Relaxed structures from a DFT study of these cases:
- Mo(CO)6 adsorbed on a full inhibitor layer of 1,3-dimethylimidazol-2-ylidene (bound by IMe → C5H7N2* + ½ H2; 2.6 per nm²) on bare Mo(110)
- the reaction Mo(CO)6 → Mo(CO)5* + CO* at a full inhibitor layer of 1,3-dimethylimidazol-2-ylidene (bound by IMe → C5H7N2* + ½ H2; 2.6 per nm²) on bare Mo(110)
- Mo(CO)6 adsorbed on a full inhibitor layer of 1,3-dimethylimidazol-2-ylidene (bound by IMe → C5H7N2* + ½ H2; 2.6 per nm²), less one molecule per cell, on bare Mo(110)
- the reaction Mo(CO)6 → Mo(CO)5* + CO* at a full inhibitor layer of 1,3-dimethylimidazol-2-ylidene (bound by IMe → C5H7N2* + ½ H2; 2.6 per nm²), less one molecule per cell, on bare Mo(110)

They can include metastable forms and reference structures, such as a clean host or a free molecule. Learned potentials proposed many of the starting structures, and made any amorphous part.

A slab (C26H28Mo89N8O6), relaxed in r2SCAN+rVV10 with the first 44 atoms held:
157
Lattice="12.9631 0 0 -6.1003 11.8623 0 0 0 27.5" pbc="T T F"
Mo 6.482 0 6
Mo 9.15 0.539 6
Mo 11.819 1.078 6
Mo 1.525 1.618 6
Mo 4.194 2.157 6
Mo 6.863 2.696 6
Mo 9.532 3.235 6
Mo -0.762 3.774 6
Mo 1.906 4.314 6
Mo 4.575 4.853 6
Mo 7.244 5.392 6
Mo -3.05 5.931 6
Mo -0.381 6.47 6
Mo 2.288 7.01 6
Mo 4.957 7.549 6
Mo 7.625 8.088 6
Mo -2.669 8.627 6
Mo 0 9.166 6
Mo 2.669 9.706 6
Mo 5.338 10.245 6
Mo -4.957 10.784 6
Mo -2.288 11.323 6
Mo 0 0 8.223
Mo 2.669 0.539 8.223
Mo 5.338 1.078 8.223
Mo 8.007 1.618 8.223
Mo 10.676 2.157 8.223
Mo 0.381 2.696 8.223
Mo 3.05 3.235 8.223
Mo 5.719 3.774 8.223
Mo 8.388 4.314 8.223
Mo -1.906 4.853 8.223
Mo 0.763 5.392 8.223
Mo 3.431 5.931 8.223
Mo 6.1 6.47 8.223
Mo 8.769 7.01 8.223
Mo -1.525 7.549 8.223
Mo 1.144 8.088 8.223
Mo 3.813 8.627 8.223
Mo 6.482 9.166 8.223
Mo -3.813 9.706 8.223
Mo -1.144 10.245 8.223
Mo 1.525 10.784 8.223
Mo 4.194 11.323 8.223
Mo 1.519 1.621 10.427
Mo 6.849 2.701 10.426
Mo 1.918 4.304 10.433
Mo 7.26 5.381 10.437
Mo -3.051 5.966 10.433
Mo 2.69 9.728 10.433
Mo 5.341 10.221 10.443
Mo 9.141 0.539 10.469
Mo 11.808 1.063 10.481
Mo 4.181 2.155 10.466
Mo 9.525 3.225 10.46
Mo -0.744 3.766 10.457
Mo 4.583 4.872 10.468
Mo -0.387 6.459 10.487
Mo 2.293 7.012 10.474
Mo 4.977 7.558 10.468
Mo 7.641 8.078 10.466
Mo -2.662 8.654 10.464
Mo 0.014 9.156 10.459
Mo -4.975 10.797 10.475
Mo -2.29 11.312 10.469
Mo 0.362 11.857 10.458
Mo 12.923 0.018 12.565
Mo 5.374 1.134 12.617
Mo 7.988 1.62 12.633
Mo 0.313 2.803 12.63
Mo 3.083 3.246 12.611
Mo 5.688 3.794 12.622
Mo 8.366 4.265 12.563
Mo -1.993 4.832 12.588
Mo 8.851 6.991 12.588
Mo 1.183 8.158 12.573
Mo 3.828 8.66 12.636
Mo 1.505 10.823 12.588
Mo 2.61 0.554 12.668
Mo 10.666 2.146 12.676
Mo 0.808 5.419 12.73
Mo 3.341 5.896 12.667
Mo 6.126 6.49 12.665
Mo -1.408 7.544 12.685
Mo 6.527 9.164 12.742
Mo -3.842 9.666 12.706
Mo -1.159 10.229 12.699
Mo 4.222 11.372 12.702
C 4.429 0.179 14.299
C -1.13 6.094 14.305
C 4.357 6.875 14.279
C 9.48 5.289 14.39
C 7.708 0.342 14.52
C 2.606 1.881 14.559
C -1.451 3.736 14.556
C 0.02 4.023 14.633
C 6.129 5.115 14.566
H 1.32 11.096 14.564
N -2.073 5.081 14.715
N 0.142 5.511 14.739
N 4.269 8.271 14.718
C -2.912 10.092 14.708
C -3.815 11.247 14.728
C 10.172 0.331 14.768
N 3.121 0.549 14.761
H 9.225 6.295 14.782
N 5.645 6.464 14.762
C 6.511 7.593 14.79
C 5.66 8.776 14.785
N -1.543 10.654 14.764
H -0.184 0.755 14.923
H 3.368 2.614 14.881
H 5.352 4.411 14.913
H 8.911 4.516 14.932
H 6.898 0.813 15.083
H 1.688 1.987 15.128
H 7.036 5.008 15.149
H 11.081 3.001 15.236
N 8.909 0.461 15.309
H -4.694 11.258 15.344
H 0.581 3.555 15.444
H 7.423 7.515 15.367
H -3.058 9.278 15.41
H 5.79 9.546 15.538
H 2.44 8.201 15.703
N 10.974 0.501 15.887
C 12.406 0.469 15.917
H 0.699 7.13 15.89
C 3.449 8.558 15.892
H 1.759 5.707 16.046
C 0.724 6.042 15.963
H 3.418 9.641 16.034
C -0.892 10.403 16.052
H 0.088 10.868 16.077
H -0.784 9.323 16.168
H 6.66 11.335 16.189
H -0.189 1.192 16.647
C 8.932 0.642 16.667
O 7.14 3.159 16.825
H 0.143 5.721 16.835
H 3.863 8.073 16.785
H -1.509 10.804 16.864
C 10.236 0.683 17.033
O -3.456 7.376 17.116
H 8.03 0.737 17.245
C 7.874 3.749 17.474
C 9.337 6.404 17.698
O -1.132 3.511 17.769
H 10.699 0.824 17.994
C 10.823 3.939 18.108
Mo 9.074 4.716 18.843
C 7.361 5.53 19.637
C 8.875 3.028 19.99
O 6.411 5.994 20.07
C -2.818 5.618 20.34
O 8.773 2.062 20.595
O -2.235 6.121 21.185

A slab (C26H28Mo89N8O6), relaxed in r2SCAN+rVV10 with the first 44 atoms held:
157
Lattice="12.9631 0 0 -6.1003 11.8623 0 0 0 27.5" pbc="T T F"
Mo 6.482 0 6
Mo 9.15 0.539 6
Mo 11.819 1.078 6
Mo 1.525 1.618 6
Mo 4.194 2.157 6
Mo 6.863 2.696 6
Mo 9.532 3.235 6
Mo -0.762 3.774 6
Mo 1.906 4.314 6
Mo 4.575 4.853 6
Mo 7.244 5.392 6
Mo -3.05 5.931 6
Mo -0.381 6.47 6
Mo 2.288 7.01 6
Mo 4.957 7.549 6
Mo 7.625 8.088 6
Mo -2.669 8.627 6
Mo 0 9.166 6
Mo 2.669 9.706 6
Mo 5.338 10.245 6
Mo -4.957 10.784 6
Mo -2.288 11.323 6
Mo 0 0 8.223
Mo 2.669 0.539 8.223
Mo 5.338 1.078 8.223
Mo 8.007 1.618 8.223
Mo 10.676 2.157 8.223
Mo 0.381 2.696 8.223
Mo 3.05 3.235 8.223
Mo 5.719 3.774 8.223
Mo 8.388 4.314 8.223
Mo -1.906 4.853 8.223
Mo 0.763 5.392 8.223
Mo 3.431 5.931 8.223
Mo 6.1 6.47 8.223
Mo 8.769 7.01 8.223
Mo -1.525 7.549 8.223
Mo 1.144 8.088 8.223
Mo 3.813 8.627 8.223
Mo 6.482 9.166 8.223
Mo -3.813 9.706 8.223
Mo -1.144 10.245 8.223
Mo 1.525 10.784 8.223
Mo 4.194 11.323 8.223
Mo 1.518 1.619 10.431
Mo 6.85 2.704 10.422
Mo 1.917 4.303 10.433
Mo 7.262 5.381 10.439
Mo -3.05 5.967 10.435
Mo 2.687 9.726 10.43
Mo 5.344 10.219 10.443
Mo 9.139 0.541 10.461
Mo 11.808 1.06 10.481
Mo 4.179 2.154 10.464
Mo 9.527 3.226 10.457
Mo -0.746 3.766 10.455
Mo 4.582 4.873 10.466
Mo -0.386 6.459 10.484
Mo 2.293 7.012 10.473
Mo 4.977 7.557 10.47
Mo 7.643 8.08 10.47
Mo -2.663 8.656 10.465
Mo 0.015 9.156 10.461
Mo -4.974 10.799 10.483
Mo -2.291 11.313 10.472
Mo 0.363 11.856 10.456
Mo 12.925 0.023 12.578
Mo 5.383 1.134 12.608
Mo 7.99 1.628 12.623
Mo 0.308 2.801 12.625
Mo 3.086 3.243 12.61
Mo 5.691 3.792 12.618
Mo 8.368 4.271 12.566
Mo -1.994 4.831 12.587
Mo 8.853 6.995 12.595
Mo 1.188 8.156 12.573
Mo 3.83 8.652 12.637
Mo 1.507 10.825 12.591
Mo 2.612 0.556 12.683
Mo 10.669 2.148 12.672
Mo 0.809 5.417 12.724
Mo 3.346 5.892 12.667
Mo 6.128 6.485 12.665
Mo -1.407 7.54 12.685
Mo 6.53 9.164 12.747
Mo -3.835 9.67 12.72
Mo -1.155 10.226 12.7
Mo 4.207 11.359 12.677
C 4.465 0.178 14.299
C -1.117 6.089 14.297
C 4.378 6.857 14.28
C 9.492 5.289 14.404
C 7.71 0.391 14.521
C 2.652 1.881 14.571
C -1.438 3.731 14.565
C 0.035 4.023 14.626
C 6.129 5.073 14.569
H 1.334 11.143 14.569
C 10.161 0.287 14.726
N -2.058 5.077 14.714
N 0.155 5.51 14.734
N 4.305 8.254 14.719
C -2.868 10.094 14.716
N 3.165 0.549 14.77
H 9.24 6.289 14.813
N 5.661 6.429 14.765
C 6.539 7.549 14.788
C 5.704 8.746 14.799
N -1.499 10.655 14.765
C -3.77 11.249 14.763
H 3.423 2.612 14.875
H 5.329 4.385 14.898
H 8.927 4.508 14.935
H 6.522 11.345 14.985
H 6.904 0.859 15.09
H 1.747 1.997 15.159
H 7.019 4.937 15.173
N 8.923 0.517 15.289
H 11.099 3.005 15.261
H -0.067 1.185 15.443
H 0.61 3.554 15.425
H 7.453 7.459 15.362
H -3.007 9.273 15.412
H -4.618 11.26 15.423
H 5.837 9.479 15.59
C 12.417 0.251 15.746
H 2.474 8.191 15.702
N 10.997 0.394 15.821
H 0.713 7.131 15.883
C 3.484 8.546 15.892
H 1.777 5.709 16.035
C 0.741 6.043 15.955
H 3.456 9.629 16.031
C -0.84 10.402 16.049
H 0.136 10.876 16.074
H -0.723 9.323 16.158
C 8.994 0.729 16.64
H 6.705 11.793 16.715
H 0.165 5.724 16.833
H 3.896 8.061 16.786
H -1.457 10.793 16.867
C 10.308 0.669 16.977
O -2.493 7.339 17.047
H 8.117 0.908 17.237
O 7.787 3.644 17.186
O -0.464 3.015 17.713
C -2.571 6.402 17.699
C 8.67 4.044 17.795
H 10.803 0.787 17.926
C -1.321 3.676 18.093
Mo 10.169 4.8 18.976
C 8.75 5.884 19.991
C -1.347 5.596 20.199
C 9.891 3.234 20.269
O 7.97 6.488 20.568
O -0.541 6.05 20.87
O 9.732 2.341 20.966

A slab (C20H28Mo88N8), relaxed in r2SCAN+rVV10 with the first 44 atoms held:
144
Lattice="12.9631 0 0 -6.1003 11.8623 0 0 0 25" pbc="T T F"
Mo 6.482 0 6
Mo 9.15 0.539 6
Mo 11.819 1.078 6
Mo 1.525 1.618 6
Mo 4.194 2.157 6
Mo 6.863 2.696 6
Mo 9.532 3.235 6
Mo -0.762 3.774 6
Mo 1.906 4.314 6
Mo 4.575 4.853 6
Mo 7.244 5.392 6
Mo -3.05 5.931 6
Mo -0.381 6.47 6
Mo 2.288 7.01 6
Mo 4.957 7.549 6
Mo 7.625 8.088 6
Mo -2.669 8.627 6
Mo 0 9.166 6
Mo 2.669 9.706 6
Mo 5.338 10.245 6
Mo -4.957 10.784 6
Mo -2.288 11.323 6
Mo 0 0 8.223
Mo 2.669 0.539 8.223
Mo 5.338 1.078 8.223
Mo 8.007 1.618 8.223
Mo 10.676 2.157 8.223
Mo 0.381 2.696 8.223
Mo 3.05 3.235 8.223
Mo 5.719 3.774 8.223
Mo 8.388 4.314 8.223
Mo -1.906 4.853 8.223
Mo 0.763 5.392 8.223
Mo 3.431 5.931 8.223
Mo 6.1 6.47 8.223
Mo 8.769 7.01 8.223
Mo -1.525 7.549 8.223
Mo 1.144 8.088 8.223
Mo 3.813 8.627 8.223
Mo 6.482 9.166 8.223
Mo -3.813 9.706 8.223
Mo -1.144 10.245 8.223
Mo 1.525 10.784 8.223
Mo 4.194 11.323 8.223
Mo 1.518 1.619 10.431
Mo 6.85 2.703 10.422
Mo 1.917 4.304 10.434
Mo 7.261 5.381 10.439
Mo -3.05 5.968 10.435
Mo 2.687 9.726 10.432
Mo 5.344 10.219 10.442
Mo 9.139 0.54 10.46
Mo 11.808 1.06 10.481
Mo 4.18 2.154 10.465
Mo 9.528 3.226 10.456
Mo -0.745 3.766 10.454
Mo 4.581 4.872 10.465
Mo -0.387 6.459 10.485
Mo 2.293 7.011 10.473
Mo 4.977 7.556 10.471
Mo 7.643 8.079 10.471
Mo -2.663 8.656 10.466
Mo 0.015 9.156 10.461
Mo -4.975 10.799 10.483
Mo -2.291 11.312 10.472
Mo 0.362 11.856 10.457
Mo 12.924 0.023 12.577
Mo 5.381 1.132 12.61
Mo 7.988 1.633 12.615
Mo 0.307 2.804 12.628
Mo 3.086 3.242 12.61
Mo 5.694 3.793 12.619
Mo 8.366 4.276 12.568
Mo -1.994 4.834 12.583
Mo 8.85 6.994 12.597
Mo 1.188 8.155 12.573
Mo 3.829 8.65 12.638
Mo 1.507 10.825 12.596
Mo 2.611 0.555 12.683
Mo 10.668 2.15 12.666
Mo 0.81 5.42 12.722
Mo 3.347 5.89 12.668
Mo 6.125 6.485 12.666
Mo -1.408 7.54 12.685
Mo 6.529 9.163 12.748
Mo -3.837 9.668 12.721
Mo -1.154 10.226 12.698
Mo 4.204 11.356 12.68
C 4.456 0.173 14.297
C -1.119 6.084 14.302
C 4.379 6.853 14.281
C 9.487 5.283 14.414
C 7.702 0.414 14.519
C 2.654 1.886 14.57
C -1.446 3.727 14.563
C 0.028 4.01 14.631
C 6.125 5.064 14.578
H 1.375 11.157 14.584
C 10.148 0.309 14.714
N -2.061 5.07 14.704
N 0.153 5.499 14.735
N 4.307 8.251 14.719
C -2.888 10.094 14.72
N 3.158 0.55 14.773
H 9.243 6.284 14.824
N 5.662 6.424 14.769
C 6.541 7.544 14.786
C 5.706 8.742 14.8
N -1.514 10.649 14.764
C -3.785 11.254 14.76
H 3.431 2.612 14.872
H 5.316 4.386 14.904
H 8.929 4.506 14.96
H 6.483 11.36 14.996
H 6.884 0.866 15.083
H 1.75 2.01 15.158
H 7.013 4.925 15.189
N 8.917 0.607 15.265
H 11.084 3.005 15.259
H -0.04 1.199 15.397
H 0.592 3.545 15.443
H 7.454 7.454 15.36
H -3.029 9.28 15.425
H -4.636 11.27 15.416
H 5.839 9.474 15.593
C 12.405 0.296 15.733
H 2.475 8.186 15.697
N 10.993 0.495 15.794
H 0.71 7.109 15.9
C 3.483 8.544 15.888
H 1.767 5.685 16.046
C 0.733 6.021 15.963
H 3.451 9.628 16.023
C -0.849 10.4 16.044
H 0.131 10.866 16.058
H -0.735 9.32 16.158
C 9.006 0.979 16.58
H 6.679 11.849 16.711
H 0.147 5.694 16.831
H 3.894 8.063 16.786
C 10.322 0.926 16.913
H -1.457 10.8 16.864
H 8.139 1.25 17.158
H 10.83 1.153 17.835

A slab (C26H28Mo89N8O6), relaxed in r2SCAN+rVV10 with the first 44 atoms held:
157
Lattice="12.9631 0 0 -6.1003 11.8623 0 0 0 27.5" pbc="T T F"
Mo 6.482 0 6
Mo 9.15 0.539 6
Mo 11.819 1.078 6
Mo 1.525 1.618 6
Mo 4.194 2.157 6
Mo 6.863 2.696 6
Mo 9.532 3.235 6
Mo -0.762 3.774 6
Mo 1.906 4.314 6
Mo 4.575 4.853 6
Mo 7.244 5.392 6
Mo -3.05 5.931 6
Mo -0.381 6.47 6
Mo 2.288 7.01 6
Mo 4.957 7.549 6
Mo 7.625 8.088 6
Mo -2.669 8.627 6
Mo 0 9.166 6
Mo 2.669 9.706 6
Mo 5.338 10.245 6
Mo -4.957 10.784 6
Mo -2.288 11.323 6
Mo 0 0 8.223
Mo 2.669 0.539 8.223
Mo 5.338 1.078 8.223
Mo 8.007 1.618 8.223
Mo 10.676 2.157 8.223
Mo 0.381 2.696 8.223
Mo 3.05 3.235 8.223
Mo 5.719 3.774 8.223
Mo 8.388 4.314 8.223
Mo -1.906 4.853 8.223
Mo 0.763 5.392 8.223
Mo 3.431 5.931 8.223
Mo 6.1 6.47 8.223
Mo 8.769 7.01 8.223
Mo -1.525 7.549 8.223
Mo 1.144 8.088 8.223
Mo 3.813 8.627 8.223
Mo 6.482 9.166 8.223
Mo -3.813 9.706 8.223
Mo -1.144 10.245 8.223
Mo 1.525 10.784 8.223
Mo 4.194 11.323 8.223
Mo 1.529 1.62 10.437
Mo 6.856 2.723 10.412
Mo 9.523 3.219 10.441
Mo 1.909 4.3 10.438
Mo 7.256 5.392 10.436
Mo -3.042 5.938 10.411
Mo 7.614 8.101 10.432
Mo 2.681 9.721 10.434
Mo 5.343 10.22 10.444
Mo 9.146 0.542 10.457
Mo 11.812 1.061 10.482
Mo 4.186 2.161 10.46
Mo -0.749 3.757 10.459
Mo 4.583 4.878 10.456
Mo -0.389 6.467 10.486
Mo 2.288 7.02 10.471
Mo 4.964 7.558 10.463
Mo -2.676 8.648 10.485
Mo -0.002 9.149 10.487
Mo -4.967 10.805 10.489
Mo -2.287 11.312 10.478
Mo 0.372 11.858 10.451
Mo -2 4.808 12.51
Mo 5.415 1.161 12.588
Mo 8.005 1.633 12.598
Mo 3.101 3.252 12.6
Mo 5.705 3.809 12.611
Mo 8.415 4.258 12.623
Mo 8.784 7.028 12.604
Mo 1.166 8.158 12.585
Mo 3.828 8.657 12.649
Mo 1.514 10.822 12.598
Mo 6.868 11.847 12.577
Mo 2.636 0.566 12.68
Mo 10.759 2.088 12.681
Mo 0.287 2.812 12.684
Mo 0.805 5.443 12.697
Mo 3.35 5.892 12.652
Mo 6.124 6.487 12.66
Mo 6.485 9.173 12.715
Mo -1.15 10.234 12.721
Mo 4.203 11.341 12.663
Mo -1.455 7.45 12.772
Mo -3.789 9.662 12.764
C 4.529 0.275 14.296
C -1.115 5.865 14.315
C 4.331 6.825 14.292
C -3.529 7.529 14.361
C 7.771 0.453 14.51
C 2.679 1.946 14.549
C -1.135 3.471 14.63
C 0.272 3.97 14.643
C 9.588 4.611 14.607
N -1.923 4.706 14.644
C 6.15 5.098 14.574
H 1.433 11.199 14.585
C 10.216 0.317 14.692
N 0.213 5.442 14.734
N 4.215 8.219 14.725
N 3.229 0.637 14.758
H 3.426 2.711 14.842
N 5.633 6.439 14.762
C 6.454 7.579 14.832
C 5.593 8.744 14.793
C -2.774 10.202 14.753
N -1.417 10.771 14.775
C -3.692 11.335 14.783
H 5.381 4.384 14.918
H 9.344 3.62 15.012
H 6.555 11.289 14.966
H 6.965 0.919 15.079
N 8.994 0.632 15.25
H 1.786 2.026 15.157
H 7.063 4.997 15.155
H 9.164 5.386 15.238
H 0.034 1.123 15.387
H 0.943 3.581 15.404
H 7.368 7.519 15.398
H -1.435 2.82 15.453
H -2.887 9.43 15.5
H 5.709 9.517 15.546
H -4.53 11.342 15.456
O -3.366 7.547 15.564
C 12.475 0.218 15.71
H 2.374 8.155 15.694
N 11.064 0.434 15.776
H 0.573 7.119 15.89
C 3.382 8.509 15.892
H 1.802 5.832 16.031
C 0.734 6.043 15.956
H 3.352 9.593 16.027
H -0.56 9.448 16.127
C -0.739 10.521 16.05
H 0.209 11.046 16.089
C 9.091 0.943 16.581
H 6.745 11.757 16.683
H 0.2 5.649 16.828
H 3.788 8.027 16.788
C 10.404 0.833 16.911
H -1.373 10.852 16.88
H 8.234 1.214 17.173
C -2.738 5.347 17.716
H 10.918 1.014 17.84
O 10.673 4.293 17.785
C 7.548 6.487 17.755
Mo -3.514 7.244 17.783
O 6.493 6.058 17.898
C -4.269 9.135 17.942
O -4.702 10.191 18.079
C -1.621 7.911 18.161
O -0.579 8.231 18.521
C 9.3 7.048 19.722
O 9.207 6.93 20.866

A slab (C26H28Mo89N8O6), relaxed in r2SCAN+rVV10 with the first 44 atoms held:
157
Lattice="12.9631 0 0 -6.1003 11.8623 0 0 0 27.5" pbc="T T F"
Mo 6.482 0 6
Mo 9.15 0.539 6
Mo 11.819 1.078 6
Mo 1.525 1.618 6
Mo 4.194 2.157 6
Mo 6.863 2.696 6
Mo 9.532 3.235 6
Mo -0.762 3.774 6
Mo 1.906 4.314 6
Mo 4.575 4.853 6
Mo 7.244 5.392 6
Mo -3.05 5.931 6
Mo -0.381 6.47 6
Mo 2.288 7.01 6
Mo 4.957 7.549 6
Mo 7.625 8.088 6
Mo -2.669 8.627 6
Mo 0 9.166 6
Mo 2.669 9.706 6
Mo 5.338 10.245 6
Mo -4.957 10.784 6
Mo -2.288 11.323 6
Mo 0 0 8.223
Mo 2.669 0.539 8.223
Mo 5.338 1.078 8.223
Mo 8.007 1.618 8.223
Mo 10.676 2.157 8.223
Mo 0.381 2.696 8.223
Mo 3.05 3.235 8.223
Mo 5.719 3.774 8.223
Mo 8.388 4.314 8.223
Mo -1.906 4.853 8.223
Mo 0.763 5.392 8.223
Mo 3.431 5.931 8.223
Mo 6.1 6.47 8.223
Mo 8.769 7.01 8.223
Mo -1.525 7.549 8.223
Mo 1.144 8.088 8.223
Mo 3.813 8.627 8.223
Mo 6.482 9.166 8.223
Mo -3.813 9.706 8.223
Mo -1.144 10.245 8.223
Mo 1.525 10.784 8.223
Mo 4.194 11.323 8.223
Mo 9.204 0.515 10.447
Mo 1.53 1.629 10.43
Mo 6.863 2.694 10.435
Mo 1.904 4.311 10.421
Mo 4.528 4.908 10.409
Mo 9.897 5.946 10.443
Mo -2.672 8.658 10.448
Mo 0.001 9.162 10.442
Mo 2.67 9.71 10.41
Mo 6.485 0.009 10.476
Mo 11.846 1.073 10.471
Mo 4.194 2.168 10.491
Mo 9.523 3.208 10.498
Mo -0.761 3.758 10.474
Mo 7.242 5.363 10.455
Mo -0.406 6.457 10.473
Mo 2.268 7.022 10.462
Mo 4.974 7.564 10.469
Mo 7.641 8.071 10.46
Mo 5.352 10.22 10.463
Mo -4.966 10.799 10.469
Mo -2.278 11.326 10.483
Mo 0.025 0.016 12.572
Mo 8.153 1.438 12.644
Mo 0.319 2.8 12.644
Mo 3.038 3.255 12.608
Mo 5.542 3.976 12.619
Mo 8.395 4.215 12.647
Mo -2.025 4.8 12.633
Mo 8.833 6.96 12.582
Mo -1.433 7.563 12.638
Mo 1.16 8.158 12.554
Mo 3.798 8.659 12.633
Mo 1.528 10.758 12.579
Mo 4.283 11.283 12.566
Mo 2.632 0.565 12.66
Mo 0.783 5.425 12.723
Mo 3.307 5.948 12.656
Mo 6.109 6.522 12.688
Mo 6.555 9.176 12.736
Mo -3.842 9.669 12.711
Mo -1.142 10.27 12.672
Mo 5.449 1.195 12.765
Mo 10.787 2.052 12.879
C 6.693 2.677 13.653
C 4.371 0.148 14.286
O 7.827 2.868 14.32
C -1.12 6.2 14.278
C 4.331 6.968 14.27
C 7.973 0.16 14.514
C 9.502 5.38 14.46
C 2.677 1.955 14.585
C 0.057 4.175 14.643
C 5.988 5.177 14.62
H 1.656 10.908 14.61
C -1.413 3.865 14.664
N -2.04 5.197 14.72
N 0.163 5.655 14.724
N 4.258 8.362 14.718
C -3.059 10.12 14.742
N -1.662 10.621 14.745
C -3.907 11.321 14.716
N 3.087 0.581 14.76
C 10.373 0.913 14.793
H 9.283 6.43 14.76
N 5.602 6.548 14.778
C 6.492 7.657 14.81
C 5.656 8.853 14.781
H 3.511 2.593 14.915
H 5.161 4.558 14.989
H 7.157 0.624 15.074
H -0.014 1.389 15.085
H 8.954 4.695 15.112
H 1.795 2.131 15.19
H 6.905 4.981 15.167
N 9.187 0.376 15.271
H -4.821 11.384 15.287
H 11.145 3.208 15.425
H 0.689 3.722 15.405
H 7.391 7.561 15.404
H -3.228 9.357 15.498
H 5.799 9.636 15.52
H 2.445 8.293 15.733
H 0.68 7.301 15.856
C 3.472 8.592 15.924
N 11.173 0.848 15.952
C 0.715 6.215 15.95
C -0.955 10.372 16.002
H 0.04 10.804 15.95
C -0.418 1.254 16.095
H 1.751 5.891 16.059
H -0.875 9.292 16.139
H 3.5 9.656 16.15
C 9.222 0.082 16.616
H 0.135 0.484 16.636
H -0.337 2.19 16.653
O 6.058 2.493 16.777
H 0.114 5.905 16.813
H 3.882 8.026 16.77
H -1.504 10.816 16.841
C 10.494 0.369 17.043
H 2.363 11.327 17.064
C 7.077 2.29 17.255
O 10.292 4.657 17.54
C 9.749 3.661 17.717
H 11.015 0.057 17.932
Mo 8.769 2.006 18.411
C 7.814 0.502 19.404
C 10.319 1.817 19.709
C 7.936 3.24 19.679
O 1.166 11.572 20.027
O 7.442 3.969 20.421
O 11.173 1.744 20.472

A slab (C21H21Mo89N6O6), relaxed in r2SCAN+rVV10 with the first 44 atoms held:
143
Lattice="12.9631 0 0 -6.1003 11.8623 0 0 0 27.5" pbc="T T F"
Mo 6.482 0 6
Mo 9.15 0.539 6
Mo 11.819 1.078 6
Mo 1.525 1.618 6
Mo 4.194 2.157 6
Mo 6.863 2.696 6
Mo 9.532 3.235 6
Mo -0.762 3.774 6
Mo 1.906 4.314 6
Mo 4.575 4.853 6
Mo 7.244 5.392 6
Mo -3.05 5.931 6
Mo -0.381 6.47 6
Mo 2.288 7.01 6
Mo 4.957 7.549 6
Mo 7.625 8.088 6
Mo -2.669 8.627 6
Mo 0 9.166 6
Mo 2.669 9.706 6
Mo 5.338 10.245 6
Mo -4.957 10.784 6
Mo -2.288 11.323 6
Mo 0 0 8.223
Mo 2.669 0.539 8.223
Mo 5.338 1.078 8.223
Mo 8.007 1.618 8.223
Mo 10.676 2.157 8.223
Mo 0.381 2.696 8.223
Mo 3.05 3.235 8.223
Mo 5.719 3.774 8.223
Mo 8.388 4.314 8.223
Mo -1.906 4.853 8.223
Mo 0.763 5.392 8.223
Mo 3.431 5.931 8.223
Mo 6.1 6.47 8.223
Mo 8.769 7.01 8.223
Mo -1.525 7.549 8.223
Mo 1.144 8.088 8.223
Mo 3.813 8.627 8.223
Mo 6.482 9.166 8.223
Mo -3.813 9.706 8.223
Mo -1.144 10.245 8.223
Mo 1.525 10.784 8.223
Mo 4.194 11.323 8.223
Mo 1.519 1.616 10.433
Mo 6.851 2.691 10.438
Mo -0.741 3.769 10.447
Mo 1.917 4.299 10.439
Mo 7.255 5.387 10.435
Mo -3.054 5.972 10.428
Mo 2.66 9.723 10.432
Mo 6.474 0.001 10.477
Mo 9.151 0.542 10.462
Mo 11.828 1.067 10.471
Mo 4.186 2.15 10.469
Mo 9.522 3.214 10.451
Mo 4.589 4.868 10.468
Mo -0.385 6.465 10.48
Mo 2.296 7.007 10.474
Mo 4.971 7.559 10.471
Mo 7.64 8.085 10.478
Mo -2.663 8.655 10.464
Mo 0.001 9.147 10.452
Mo 5.326 10.239 10.469
Mo -4.968 10.798 10.478
Mo -2.285 11.313 10.473
Mo 8.382 4.304 12.548
Mo -1.975 4.843 12.536
Mo 12.89 0.008 12.593
Mo 2.612 0.543 12.649
Mo 10.698 2.154 12.619
Mo 3.091 3.244 12.607
Mo 5.677 3.794 12.627
Mo 8.844 7.002 12.601
Mo 1.183 8.139 12.569
Mo 1.538 10.781 12.565
Mo 4.199 11.334 12.583
Mo 5.418 1.148 12.671
Mo 8.012 1.646 12.691
Mo 0.311 2.798 12.66
Mo 0.808 5.423 12.723
Mo 3.348 5.897 12.675
Mo 6.128 6.489 12.669
Mo -1.421 7.536 12.698
Mo 3.823 8.644 12.653
Mo 6.524 9.185 12.749
Mo -3.834 9.669 12.737
Mo -1.144 10.246 12.672
C 4.364 0.218 14.272
C -1.141 6.055 14.297
C 4.38 6.857 14.293
C 9.461 5.236 14.426
C 2.519 1.911 14.523
C -1.451 3.694 14.534
C 0.014 3.99 14.644
C 6.137 5.083 14.572
N 3.062 0.595 14.748
N -2.079 5.026 14.662
N 0.131 5.477 14.737
N 4.306 8.255 14.727
N -1.602 10.7 14.73
N 5.669 6.435 14.771
C 6.542 7.56 14.795
C 5.701 8.752 14.795
C -2.976 10.142 14.777
C -3.873 11.3 14.769
O 8.176 1.77 14.917
H 3.246 2.674 14.865
H 5.332 4.392 14.886
H 9.232 6.228 14.858
H 8.929 4.464 15.001
H 1.585 1.979 15.073
H 11.076 2.95 15.208
H 7.026 4.941 15.18
H -4.794 11.362 15.336
H 7.455 7.475 15.369
H 0.556 3.529 15.471
H -3.095 9.357 15.517
H 5.848 9.525 15.543
H 2.475 8.197 15.716
H 0.207 10.952 15.723
H 0.685 7.099 15.893
C 3.482 8.564 15.894
C -0.763 10.489 15.911
C 8.527 1.717 16.019
C 0.705 6.012 15.966
H 3.443 9.65 15.998
H 1.738 5.674 16.057
H -0.626 9.416 16.053
O 11.958 0.293 16.684
H 0.113 5.692 16.831
H 3.9 8.111 16.801
H -1.226 10.935 16.8
C 10.993 0.735 17.112
C 10.105 3.43 17.815
O 10.559 4.479 17.799
Mo 9.28 1.547 17.911
C 2.33 11.547 18.093
O 1.847 10.519 18.225
C 7.572 2.375 18.702
O 6.622 2.839 19.134
C 10.083 1.325 19.788
O 10.535 1.191 20.83
